Relaxed surfaces of Zr2Si3TeIn2 (P21/m)

Miller indices refer to the conventional cell with roughly a = 11.0 Å, b = 3.6 Å, c = 25.9 Å, beta = 91.7°. A slab's termination, or an adsorbate's site, needn't be the most stable one. Unless it was free, the lattice is the bulk crystal's, which may come from another functional.

A (013) slab (48 In, 72 Si, 24 Te and 48 Zr atoms), relaxed in r2SCAN+rVV10 with the first 74 atoms held:
192
Lattice="10.9778 0 0 -0.52 28.0967 0 0 0 28.8158" pbc="T T F"
In 9.254 15.076 11.873
In 3.895 15.218 11.933
Si 3.138 25.009 12.113
Si 6.799 25.024 12.119
Si 10.458 25.022 12.118
Zr 1.83 2.505 12.497
Zr 5.492 2.512 12.501
Zr 9.144 2.511 12.5
Zr 0.004 7.137 12.476
Zr 3.65 7.135 12.475
Zr 7.322 7.161 12.486
In 4.654 11.979 12.543
In 10.223 12.024 12.562
In 0.234 17.493 12.895
In 5.804 17.538 12.914
Zr 3.136 22.355 12.971
Zr 6.808 22.382 12.982
Zr 10.454 22.38 12.981
Zr 1.313 27.006 12.957
Zr 4.966 27.004 12.956
Zr 8.628 27.012 12.96
Si -0.001 4.494 13.338
Si 3.659 4.493 13.338
Si 7.32 4.508 13.344
In 6.563 14.299 13.524
In 1.204 14.44 13.584
Si 1.313 24.301 13.793
Si 4.964 24.299 13.792
Si 8.629 24.312 13.798
Si -0.001 1.062 13.867
Si 3.662 1.063 13.868
Si 7.317 1.061 13.867
Te 1.289 20.351 14.103
Te 4.985 20.366 14.109
Te 8.629 20.361 14.107
In 7.418 11.171 14.181
In 1.981 11.258 14.218
In 8.477 16.839 14.598
In 3.04 16.926 14.635
Te 1.828 7.736 14.709
Te 5.473 7.73 14.706
Te 9.169 7.745 14.713
Si 3.141 27.036 14.949
Si 6.796 27.033 14.948
Si 10.459 27.034 14.949
Si 1.829 3.785 15.018
Si 5.494 3.797 15.023
Si 9.145 3.795 15.023
In 9.254 13.656 15.232
In 3.895 13.798 15.292
Si 3.138 23.589 15.472
Si 6.799 23.604 15.478
Si 10.458 23.602 15.477
Zr 0.004 5.716 15.835
Zr 3.65 5.715 15.834
Zr 7.322 5.741 15.845
Zr 1.83 1.085 15.856
Zr 5.492 1.092 15.86
Zr 9.144 1.091 15.859
In 4.654 10.559 15.902
In 10.223 10.604 15.921
In 0.234 16.073 16.254
In 5.804 16.118 16.273
Zr 3.136 20.935 16.33
Zr 6.808 20.962 16.341
Zr 10.454 20.96 16.34
Zr 1.313 25.586 16.316
Zr 4.966 25.584 16.315
Zr 8.628 25.592 16.318
Si -0.001 3.074 16.697
Si 3.659 3.073 16.697
Si 7.32 3.088 16.703
In 6.563 12.879 16.883
In 1.204 13.02 16.943
Te 1.851 9.667 7.054
Te 5.508 10.313 7.556
Te 9.179 10.356 7.623
In 1.878 12.39 8.002
Si -0.008 2.05 8.176
Si 3.67 2.048 8.176
Si 7.318 2.054 8.176
Si 1.835 6.47 8.364
Si 5.515 6.526 8.375
Si 9.13 6.528 8.38
In 3.516 14.843 8.405
In 9.265 15.571 8.828
In 2.874 17.711 8.766
Si 3.14 26.335 8.821
Si 6.802 26.342 8.832
Si 10.455 26.346 8.829
Zr -0.013 8.505 8.983
Zr 3.683 8.506 8.988
Zr 7.333 8.596 9.085
Zr 1.832 3.89 9.162
Zr 5.499 3.915 9.172
Zr 9.138 3.913 9.173
In 10.098 12.624 9.226
In 4.938 12.388 9.433
Zr 1.831 0.401 9.53
Zr 5.49 0.397 9.525
Zr 9.146 0.4 9.528
In -0.022 18.164 9.611
Zr 3.135 23.853 9.736
Zr 6.804 23.863 9.739
Zr 10.459 23.864 9.738
Si -0.005 5.907 9.924
Si 3.672 5.909 9.923
Si 7.321 5.939 9.945
In 6.307 15.32 9.858
In 5.605 18.446 9.899
Si 1.313 25.79 10.375
Si 4.964 25.783 10.378
Si 8.631 25.79 10.381
Si -0.006 2.411 10.479
Si 3.667 2.411 10.479
Si 7.318 2.411 10.48
In 1.174 15.393 10.469
Te 1.302 21.752 10.607
Te 4.978 21.751 10.603
Te 8.629 21.773 10.617
In 7.57 12.561 11.001
In 1.988 12.354 11.069
Te 1.833 9.093 11.157
In 8.378 18.117 11.204
Te 5.467 9.115 11.266
Te 9.183 9.132 11.27
Si 0.001 0.314 11.549
Si 3.662 0.315 11.548
Si 7.317 0.315 11.549
Si 1.83 5.192 11.655
Si 5.49 5.203 11.667
Si 9.15 5.2 11.667
In 2.953 18.397 11.776
In 7.504 9.7 17.04
Si 1.308 22.896 17.149
Si 4.968 22.893 17.149
Si 8.628 22.904 17.161
Si 3.141 27.782 17.267
Si 6.796 27.782 17.268
Si 10.457 27.783 17.267
Te 1.274 18.965 17.546
In 2.08 9.98 17.612
Te 4.99 18.982 17.55
In 8.47 15.743 17.747
Te 8.625 19.004 17.659
In 2.887 15.536 17.815
Te 1.829 6.323 18.199
Te 5.479 6.345 18.213
Te 9.156 6.345 18.209
In 9.283 12.704 18.347
Si 3.14 25.685 18.336
Si 6.791 25.686 18.337
Si 10.463 25.685 18.337
Si 1.827 2.306 18.434
Si 5.493 2.313 18.438
Si 9.145 2.307 18.441
In 4.853 9.65 18.917
Si 3.137 22.157 18.871
Si 6.786 22.188 18.893
Si 10.463 22.19 18.892
In 4.15 12.777 18.957
Zr -0.001 4.233 19.078
Zr 3.654 4.234 19.077
Zr 7.323 4.244 19.08
In 10.48 9.933 19.205
Zr 1.311 27.696 19.287
Zr 4.968 27.7 19.29
Zr 8.626 27.696 19.286
In 5.519 15.708 19.382
In 0.36 15.473 19.59
Zr 1.319 24.184 19.643
Zr 4.958 24.182 19.643
Zr 3.124 19.5 19.731
Zr 8.626 24.207 19.654
Zr 6.775 19.591 19.828
Zr 10.471 19.592 19.833
Si 0.003 1.751 19.987
Si 3.656 1.754 19.983
Si 7.318 1.762 19.995
In 7.583 10.386 20.05
In 1.193 12.526 19.987
In 6.942 13.254 20.411
Si 1.328 21.569 20.436
Si 4.943 21.571 20.441
Si 8.623 21.627 20.452
Si 3.14 26.042 20.64
Si 6.788 26.049 20.64
Si 10.465 26.047 20.639
In 8.58 15.706 20.814
Te 1.279 17.741 21.193
Te 4.949 17.784 21.26
Te 8.607 18.429 21.762

A (310) slab (48 In, 72 Si, 24 Te and 48 Zr atoms), relaxed in r2SCAN+rVV10 with the first 92 atoms held:
192
Lattice="15.4985 0 0 -0.3683 25.8818 0 0 0 26.5211" pbc="T T F"
In 0.159 15.635 11.071
Si 3.217 0.814 11.333
Si 8.386 0.815 11.336
Si 13.549 0.812 11.333
Zr 0.632 1.616 11.343
Zr 5.801 1.609 11.346
Zr 10.969 1.617 11.348
Si 0.267 22.204 11.271
Si 2.85 22.205 11.271
Si 5.435 22.193 11.273
Si 8.015 22.19 11.27
Si 10.595 22.191 11.267
Si 13.182 22.207 11.271
Zr 3.221 5.866 11.409
Zr 8.377 5.865 11.399
Zr 13.552 5.893 11.409
Te 0.649 7.298 11.441
Te 5.8 7.288 11.425
Te 10.956 7.282 11.415
In 13.621 10.244 11.538
In 8.551 13.095 11.675
In 3.384 15.565 11.709
In 1.396 10.39 12.229
In 11.728 12.86 12.263
In 6.658 15.711 12.4
Te 4.131 18.657 12.498
Te 9.323 18.673 12.524
Te 14.479 18.667 12.513
Zr 1.56 20.089 12.53
Zr 6.726 20.062 12.53
Zr 11.901 20.091 12.539
Zr 4.148 24.339 12.595
Zr 9.31 24.338 12.591
Zr 14.478 24.346 12.593
Si 1.563 25.141 12.605
Si 6.729 25.143 12.605
Si 11.893 25.14 12.602
Si 7.096 3.748 12.667
Si 1.93 3.75 12.667
Si 4.513 3.751 12.667
Si 9.683 3.765 12.671
Si 12.264 3.765 12.669
Si 14.844 3.762 12.666
In 4.621 10.32 12.868
In 14.921 12.924 12.872
In 9.903 15.595 13.058
In 7.802 10.323 13.463
In 2.784 12.994 13.649
In 13.084 15.598 13.654
Si 8.021 22.154 13.85
Si 0.643 0.777 13.916
Si 5.811 0.778 13.919
Si 10.975 0.775 13.916
Zr 3.227 1.572 13.928
Zr 8.395 1.58 13.93
Zr 13.556 1.579 13.926
Si 0.276 22.168 13.854
Si 2.861 22.156 13.855
Si 5.44 22.154 13.852
Si 10.608 22.17 13.854
Si 13.191 22.168 13.854
Zr 0.646 5.829 13.992
Zr 5.803 5.828 13.982
Zr 10.978 5.856 13.991
Te 8.381 7.245 13.997
Te 3.226 7.251 14.008
Te 13.573 7.261 14.024
In 11.046 10.208 14.121
In 5.977 13.058 14.258
In 0.81 15.528 14.292
In 14.321 10.353 14.812
In 9.154 12.823 14.846
In 4.084 15.674 14.983
Te 1.557 18.621 15.08
Te 6.749 18.637 15.106
Te 11.904 18.631 15.096
Zr 4.152 20.025 15.113
Zr 9.327 20.054 15.122
Zr 14.484 20.052 15.112
Si 12.27 3.726 15.248
Zr 1.574 24.303 15.178
Zr 6.735 24.301 15.174
Zr 11.904 24.31 15.176
Si 4.155 25.106 15.188
Si 9.319 25.104 15.185
Si 14.488 25.105 15.188
Si 1.939 3.714 15.25
Si 4.522 3.712 15.25
Si 7.109 3.728 15.254
Si 9.69 3.728 15.252
Si 14.854 3.714 15.25
In 2.047 10.283 15.45
Si 12.572 3.948 7.612
Si 2.262 4.113 7.609
Si 4.593 3.574 7.736
Si 7.037 3.644 7.686
Si 0.46 2.774 8.272
Si 10.707 2.784 8.256
Te 8.422 6.846 8.32
Si 0.646 0.435 8.476
Si 11 0.456 8.521
Si 5.78 0.891 8.527
Te 13.596 7.113 8.538
In 9.126 9.818 8.507
Te 3.235 7.253 8.652
In 8.32 12.837 8.658
Zr 3.111 1.623 8.81
Zr 8.364 1.595 8.829
Zr 13.505 1.654 8.82
Zr 5.779 5.742 8.861
Zr 0.687 5.848 8.934
Zr 11.041 5.752 8.869
In 12.155 10.006 8.895
In 0.531 10.343 9.147
In 11.437 13.077 9.253
Te 1.547 19.196 9.449
Te 6.713 19.208 9.409
In 6.902 15.943 9.46
Te 11.895 19.146 9.47
In 14.449 12.947 9.799
Si 4.094 25.252 9.793
In 3.604 10.064 9.867
Si 9.195 25.111 9.85
Si 14.375 25.124 9.862
In 9.833 15.735 9.987
Si 7.099 3.738 10.119
Si 1.99 3.796 10.14
Si 12.352 3.775 10.109
Zr 9.312 20.148 10.142
Zr 4.115 20.165 10.131
Zr 14.472 20.161 10.144
Zr 1.535 24.42 10.095
Zr 6.649 24.434 10.084
Zr 11.835 24.39 10.101
Si 4.499 3.739 10.165
Si 9.616 3.765 10.215
Si 14.839 3.798 10.22
In 6.696 10.298 10.359
In 2.131 12.947 10.457
In 12.713 15.801 10.632
In 5.356 13.046 11.101
In 10.011 10.327 11.316
In 7.693 15.591 15.205
In 12.348 12.872 15.42
In 4.992 10.117 15.889
In 0.075 12.971 16.064
In 11.008 15.621 16.162
Si 2.865 22.121 16.301
Si 8.089 22.153 16.306
Zr 0.671 1.498 16.426
Zr 5.87 1.528 16.42
Zr 11.055 1.485 16.437
Zr 3.233 5.758 16.377
Zr 8.392 5.77 16.379
Zr 13.59 5.753 16.39
Si 0.216 22.123 16.382
Si 5.352 22.143 16.412
Si 10.606 22.18 16.403
Si 13.206 22.18 16.356
In 7.871 10.184 16.534
Si 13.61 0.667 16.728
Si 3.329 0.794 16.659
Si 8.51 0.807 16.671
In 3.255 12.972 16.722
In 14.101 15.854 16.654
Te 0.659 6.722 17.072
Te 10.991 6.71 17.112
Te 5.809 6.772 17.051
In 10.802 9.976 17.061
In 6.267 12.841 17.268
In 1.675 15.575 17.374
In 5.55 15.912 17.627
Zr 1.518 20.071 17.587
Zr 6.663 20.167 17.652
Zr 11.925 20.176 17.66
Zr 4.199 24.265 17.701
Zr 9.341 24.323 17.692
Zr 14.593 24.295 17.711
In 9.384 13.081 17.863
Te 14.47 18.665 17.87
In 8.579 16.1 18.014
Te 4.109 18.806 17.984
Si 11.924 25.028 17.994
Si 1.56 25.483 18.045
Si 6.704 25.462 18
Te 9.282 19.073 18.201
Si 1.746 23.145 18.25
Si 6.997 23.135 18.265
Si 10.668 22.274 18.835
Si 13.111 22.345 18.785
Si -0.056 21.805 18.912
Si 5.132 21.971 18.909

A (310) slab (48 In, 72 Si, 24 Te and 48 Zr atoms), relaxed in r2SCAN+rVV10 with the first 72 atoms held:
192
Lattice="15.4985 0 0 -0.3683 25.8818 0 0 0 25.1457" pbc="T T F"
In 0.159 15.635 10.678
Si 3.217 0.814 10.941
Si 8.386 0.815 10.944
Si 13.549 0.812 10.941
Si 0.267 22.204 10.879
Si 2.85 22.205 10.879
Si 5.435 22.193 10.88
Si 8.015 22.19 10.877
Si 10.595 22.191 10.875
Si 13.182 22.207 10.879
Zr 0.632 1.616 10.951
Zr 5.801 1.609 10.953
Zr 10.969 1.617 10.955
Zr 3.221 5.866 11.017
Zr 8.377 5.865 11.007
Zr 13.552 5.893 11.016
Te 0.649 7.298 11.048
Te 5.8 7.288 11.033
Te 10.956 7.282 11.022
In 13.621 10.244 11.146
In 8.551 13.095 11.283
In 3.384 15.565 11.317
In 1.396 10.39 11.837
In 11.728 12.86 11.871
In 6.658 15.711 12.008
Te 4.131 18.657 12.105
Te 9.323 18.673 12.131
Te 14.479 18.667 12.121
Zr 1.56 20.089 12.137
Zr 6.726 20.062 12.137
Zr 11.901 20.091 12.147
Zr 4.148 24.339 12.203
Zr 9.31 24.338 12.198
Zr 14.478 24.346 12.2
Si 1.563 25.141 12.213
Si 6.729 25.143 12.213
Si 11.893 25.14 12.21
Si 7.096 3.748 12.275
Si 1.93 3.75 12.275
Si 4.513 3.751 12.275
Si 9.683 3.765 12.279
Si 12.264 3.765 12.277
Si 14.844 3.762 12.273
In 4.621 10.32 12.475
In 14.921 12.924 12.48
In 9.903 15.595 12.666
In 7.802 10.323 13.071
In 2.784 12.994 13.257
In 13.084 15.598 13.261
Si 0.643 0.777 13.524
Si 5.811 0.778 13.527
Si 10.975 0.775 13.524
Zr 3.227 1.572 13.536
Zr 8.395 1.58 13.538
Zr 13.556 1.579 13.534
Si 0.276 22.168 13.462
Si 2.861 22.156 13.463
Si 5.44 22.154 13.46
Si 8.021 22.154 13.457
Si 10.608 22.17 13.462
Si 13.191 22.168 13.462
Zr 0.646 5.829 13.599
Zr 5.803 5.828 13.59
Zr 10.978 5.856 13.599
Te 8.381 7.245 13.605
Te 3.226 7.251 13.616
Te 13.573 7.261 13.631
In 11.046 10.208 13.729
In 5.977 13.058 13.865
In 0.81 15.528 13.9
In 14.321 10.353 14.42
In 9.154 12.823 14.454
Te 3.227 6.623 7.857
Te 13.546 6.749 7.917
Te 8.386 6.754 7.917
In 14.571 14.99 7.921
Si 5.822 0.958 8.133
Si 0.63 0.766 8.224
Si 10.976 0.788 8.18
In 7.5 13.169 8.365
In 2.271 15.73 8.37
Si 2.481 21.909 8.365
Si 10.738 22.029 8.413
Si 0.149 22.43 8.445
Si 13.172 22.357 8.428
Zr 13.544 1.636 8.481
Zr 3.173 1.692 8.465
Zr 8.39 1.683 8.472
Si 8.594 22.963 8.52
Zr 5.813 5.82 8.638
Zr 10.969 5.826 8.62
Zr 0.625 5.853 8.645
In 1.397 9.896 8.709
Si 4.414 23.091 8.831
In 12.071 12.011 8.948
Te 6.681 19.427 8.885
In 5.357 15.445 8.963
In 10.307 14.516 9.308
Te 1.53 18.737 9.28
Te 11.928 18.798 9.309
In 4.348 10.296 9.434
In 15.066 12.354 9.372
Si 14.411 25.124 9.377
Si 9.24 25.261 9.406
Si 4.129 25.417 9.384
In 8.153 16.737 9.541
Zr 9.343 20.134 9.625
Zr 4.044 20.159 9.625
Zr 14.476 20.206 9.568
Zr 1.572 24.429 9.584
Zr 11.814 24.428 9.6
Zr 6.662 24.467 9.601
Si 4.518 3.747 9.735
Si 7.085 3.747 9.731
Si 1.91 3.772 9.747
Si 9.69 3.755 9.738
Si 12.251 3.76 9.72
Si 14.84 3.76 9.729
In 7.375 10.271 9.715
In 2.471 12.84 10.061
In 12.595 16.064 10.274
In 10.2 10.258 10.713
In 5.509 12.917 10.876
In 4.316 15.719 14.306
Si 1.945 3.681 14.806
Si 4.526 3.684 14.809
Si 7.115 3.692 14.798
Si 9.695 3.698 14.811
Si 12.278 3.695 14.798
Si 14.863 3.679 14.807
In 2.077 10.045 14.848
In 12.504 12.879 14.78
Te 1.534 18.626 14.773
Te 6.752 18.618 14.797
Te 11.893 18.64 14.806
Zr 4.146 20.059 14.754
Zr 9.322 20.095 14.774
Zr 14.468 20.086 14.766
Zr 1.56 24.367 14.757
Zr 6.718 24.371 14.758
Zr 11.891 24.378 14.757
Si 4.105 25.201 14.806
Si 9.27 25.187 14.796
Si 14.432 25.206 14.805
In 7.712 15.593 15.023
In 5.742 9.872 15.417
In 10.762 15.584 15.814
In 0.732 13.007 15.855
Si 0.284 22.217 16.012
Si 2.849 22.215 16
Si 5.445 22.209 16.014
Si 8.019 22.233 16.004
Si 10.615 22.232 15.997
Si 13.184 22.24 16.015
Zr 0.715 1.445 16.101
Zr 5.873 1.462 16.109
Zr 11.033 1.468 16.102
Zr 3.221 5.668 16.16
Zr 8.394 5.691 16.154
Zr 13.597 5.662 16.182
In 8.719 10.272 16.171
In 3.899 12.317 16.174
In 13.988 15.255 16.267
Si 3.308 0.928 16.475
Si 8.466 0.914 16.456
Si 13.633 0.967 16.475
Te 0.654 7.063 16.503
Te 5.791 7.055 16.476
Te 11.012 6.948 16.569
In 11.963 9.848 16.601
In 6.944 13.112 16.812
In 2.539 16.245 16.76
Zr 1.55 20.149 17.138
Zr 6.73 20.166 17.136
Si 4.491 3.501 17.246
Si 9.632 3.494 17.239
Si 14.836 3.486 17.244
Si 1.945 3.57 17.24
Si 7.088 3.621 17.231
Si 12.292 3.569 17.23
Zr 11.894 20.184 17.15
In 15.242 10.035 17.254
In 10.597 12.634 17.256
Zr 4.17 24.325 17.256
Zr 9.341 24.343 17.257
Zr 14.498 24.346 17.257
Si 1.599 25.159 17.501
Si 6.759 25.165 17.5
Si 11.928 25.188 17.498
Te 4.138 19.158 17.818
Te 9.31 19.328 17.909
Te 14.473 19.274 17.883

A (31-2) slab (60 In, 90 Si, 30 Te and 60 Zr atoms), relaxed in r2SCAN+rVV10 with the first 96 atoms held:
240
Lattice="15.4985 0 0 -5.5169 26.3204 0 0 0 27.4854" pbc="T T F"
In 1.51 15.925 11.328
Si -0.644 3.778 11.398
Si 1.939 3.779 11.398
Si 4.522 3.777 11.398
Si 7.109 3.793 11.399
Si 9.69 3.793 11.397
Si 12.27 3.79 11.394
Si -2.288 22.53 11.491
Si 0.292 22.527 11.488
Si 2.872 22.527 11.485
Si 5.459 22.544 11.486
Si 8.043 22.542 11.487
Si 10.626 22.542 11.487
In 8.472 10.396 11.556
In 6.579 13.103 11.754
Te 0.651 7.474 12.026
Te 5.807 7.466 12.016
Te 10.999 7.487 12.039
In 4.754 15.94 11.996
In 11.746 10.674 12.205
Si -0.993 25.685 12.218
Si 4.17 25.682 12.216
Si 9.339 25.683 12.218
Zr 3.229 6.074 12.28
Zr 8.404 6.104 12.283
Zr 13.571 6.077 12.288
In 9.772 13.285 12.338
Zr -3.575 24.895 12.366
Zr 1.587 24.893 12.362
Zr 6.755 24.901 12.362
In 7.935 16.061 12.58
In -0.528 10.731 12.845
Zr 0.652 1.89 13.062
Zr 5.82 1.899 13.062
Zr 10.982 1.896 13.058
In -2.365 13.506 13.086
Zr -0.996 20.688 13.141
Zr 4.179 20.718 13.145
Zr 9.335 20.714 13.136
Si 3.237 1.11 13.208
Si 8.401 1.106 13.206
Si 13.567 1.108 13.206
In 11.16 16.117 13.219
In 2.653 10.851 13.428
Te -3.592 19.304 13.385
Te 1.6 19.325 13.408
Te 6.756 19.317 13.399
In 0.828 13.689 13.67
Si -0.635 4.25 13.938
Si 1.948 4.248 13.938
Si 12.28 4.249 13.938
Si 4.535 4.264 13.939
Si 7.115 4.264 13.936
Si 9.695 4.261 13.934
In -1.065 16.396 13.868
Si -2.282 22.998 14.028
Si 0.298 22.998 14.025
Si 2.885 23.015 14.026
Si 5.468 23.013 14.026
Si 8.051 23.013 14.026
Si 10.636 23.001 14.03
In 5.898 10.867 14.096
In 4.005 13.574 14.294
In 2.18 16.411 14.536
Te 3.233 7.937 14.556
Te 13.576 7.945 14.565
Te 8.425 7.958 14.579
In 9.172 11.145 14.745
Zr 0.654 6.545 14.819
Zr 10.996 6.548 14.828
Zr 5.83 6.575 14.823
Si -3.568 26.156 14.758
Si 1.596 26.153 14.756
Si 6.765 26.154 14.758
In 7.198 13.756 14.878
Zr -0.987 25.364 14.902
Zr 4.181 25.372 14.902
Zr 9.35 25.366 14.906
In 5.361 16.532 15.119
In 12.397 11.202 15.385
Zr 3.246 2.37 15.602
Zr 8.408 2.367 15.598
Zr 13.577 2.361 15.602
In 10.559 13.977 15.626
Si 0.663 1.581 15.748
Si 5.826 1.577 15.746
Si 10.993 1.579 15.746
Zr -3.571 21.159 15.681
Zr 1.604 21.189 15.685
Zr 6.761 21.185 15.676
In 8.585 16.588 15.759
Te -0.974 19.796 15.948
Te 4.182 19.788 15.938
Te 9.332 19.775 15.925
In 0.079 11.322 15.968
In -1.746 14.16 16.21
Te 1.559 19.052 7.599
Te -3.598 18.896 7.674
Te 6.766 18.82 7.754
Si 3.224 0.04 8.023
Si 8.394 0.033 8.022
Si 13.556 0.041 8.018
Zr 5.796 0.949 8.122
Zr 0.627 0.954 8.122
Zr 10.958 0.96 8.12
In -3.016 15.661 8.217
Zr -1.031 20.041 8.198
Zr 9.312 20.002 8.233
Zr 4.181 19.92 8.269
In 0.138 16.156 8.619
In 3.662 9.735 8.712
In 1.95 13.485 8.661
In 6.649 10.379 8.755
In 3.763 16.173 8.84
In 9.786 9.6 8.922
In 5.161 13.109 8.9
Si -0.625 3.322 8.952
Si 1.91 3.279 8.968
Si 4.539 3.298 8.954
Si 7.079 3.28 8.963
Si 9.713 3.31 8.959
Si 12.245 3.299 8.959
Si -2.353 22.211 9.029
Si 0.33 22.212 9.022
Si 2.846 22.157 9.03
Si 5.468 22.185 9.021
Si 7.984 22.189 9.028
Si 10.64 22.216 9.023
Te 3.248 6.788 9.185
Te 8.415 6.798 9.233
Te 13.575 6.915 9.269
In 8.579 12.904 9.272
Si -3.647 25.081 9.407
Si 1.521 25.083 9.41
Si 6.684 25.085 9.402
In 6.883 15.703 9.634
In 11.844 12.668 9.738
Zr 0.65 5.576 9.79
Zr 5.818 5.562 9.775
Zr 10.994 5.586 9.787
Zr -1.044 24.488 9.826
Zr 4.122 24.478 9.819
Zr 9.283 24.491 9.819
In -1.673 9.891 10.024
In 10.075 15.666 10.158
In 1.338 10.721 10.269
Zr 3.235 1.364 10.517
Zr 8.404 1.371 10.514
Zr 13.567 1.372 10.508
In -0.542 13.27 10.521
Zr -3.597 20.284 10.552
Zr 1.58 20.259 10.568
Zr 6.747 20.266 10.571
Si 0.683 0.574 10.683
Si 5.853 0.576 10.685
Si 11.016 0.574 10.681
Te 9.344 18.834 10.778
Te -1.016 18.898 10.754
Te 4.162 18.854 10.848
In -2.1 15.976 11.106
In 4.934 10.419 11.36
In 3.198 13.294 11.392
In -3.506 16.79 16.001
In 3.435 11.16 16.409
Si -0.602 4.691 16.469
Si 1.945 4.705 16.473
Si 4.562 4.706 16.468
Si 7.107 4.697 16.47
Si 9.731 4.687 16.469
Si 12.28 4.691 16.476
In 1.774 13.961 16.509
Si -4.871 23.49 16.555
Si -2.267 23.481 16.557
Si 0.296 23.501 16.559
Si 2.898 23.501 16.55
Si 5.456 23.505 16.557
Si 8.064 23.494 16.553
In 0.038 16.915 16.661
In 6.5 11.432 17.062
Te 10.989 8.348 17.196
Te 5.853 8.371 17.24
Te 0.676 8.451 17.165
Si 4.497 0.361 17.279
Si 9.664 0.363 17.282
Si 14.834 0.363 17.283
Zr 8.422 6.943 17.418
Zr 3.252 6.987 17.402
Zr 13.593 6.963 17.385
Zr -3.569 25.889 17.446
Zr 1.594 25.9 17.447
In 4.885 14.443 17.452
Zr 6.765 25.896 17.451
In 9.627 11.313 17.771
In 7.965 14.06 17.924
In 2.874 17.684 17.89
Zr 11.052 2.749 18.147
Zr 0.714 2.762 18.146
Zr 5.875 2.754 18.139
In 6.045 17.499 18.053
Zr -0.957 21.699 18.176
Zr 4.171 21.715 18.172
Zr 9.33 21.69 18.159
In 12.745 11.088 18.496
Si 3.312 2.172 18.561
Si 8.479 2.186 18.561
Si 13.65 2.178 18.57
In 11.152 14.083 18.619
In -0.324 12.821 18.701
In 11.598 17.64 18.736
Te 1.631 20.389 18.719
Te 6.737 20.432 18.695
In 8.837 16.748 18.796
Te -3.568 20.518 18.82
Si -0.639 5.045 18.934
Si 4.498 5.02 18.93
Si 7.176 5.026 18.924
Si 9.673 4.998 18.935
Si 12.358 5.039 18.927
Si 2 5.067 18.919
In -1.657 15.709 18.93
Si -4.878 23.95 18.999
Si -2.241 23.975 18.991
Si 0.3 23.953 19.011
Si 2.925 23.998 18.992
Si 5.451 23.963 19.008
Si 8.087 23.972 18.997
In 2.982 12.574 19.068
In 1.393 15.412 19.29
Zr 0.675 7.277 19.706
Zr 5.842 7.2 19.778
Zr 10.994 7.195 19.75
Zr -0.96 26.305 19.843
Zr 4.205 26.315 19.846
Zr 9.375 26.3 19.846
Si 1.96 0.892 19.945
Si 7.127 0.9 19.944
Si 12.299 0.889 19.951
Te 13.558 8.398 20.215
Te 8.429 8.245 20.319
Te 3.257 8.205 20.356
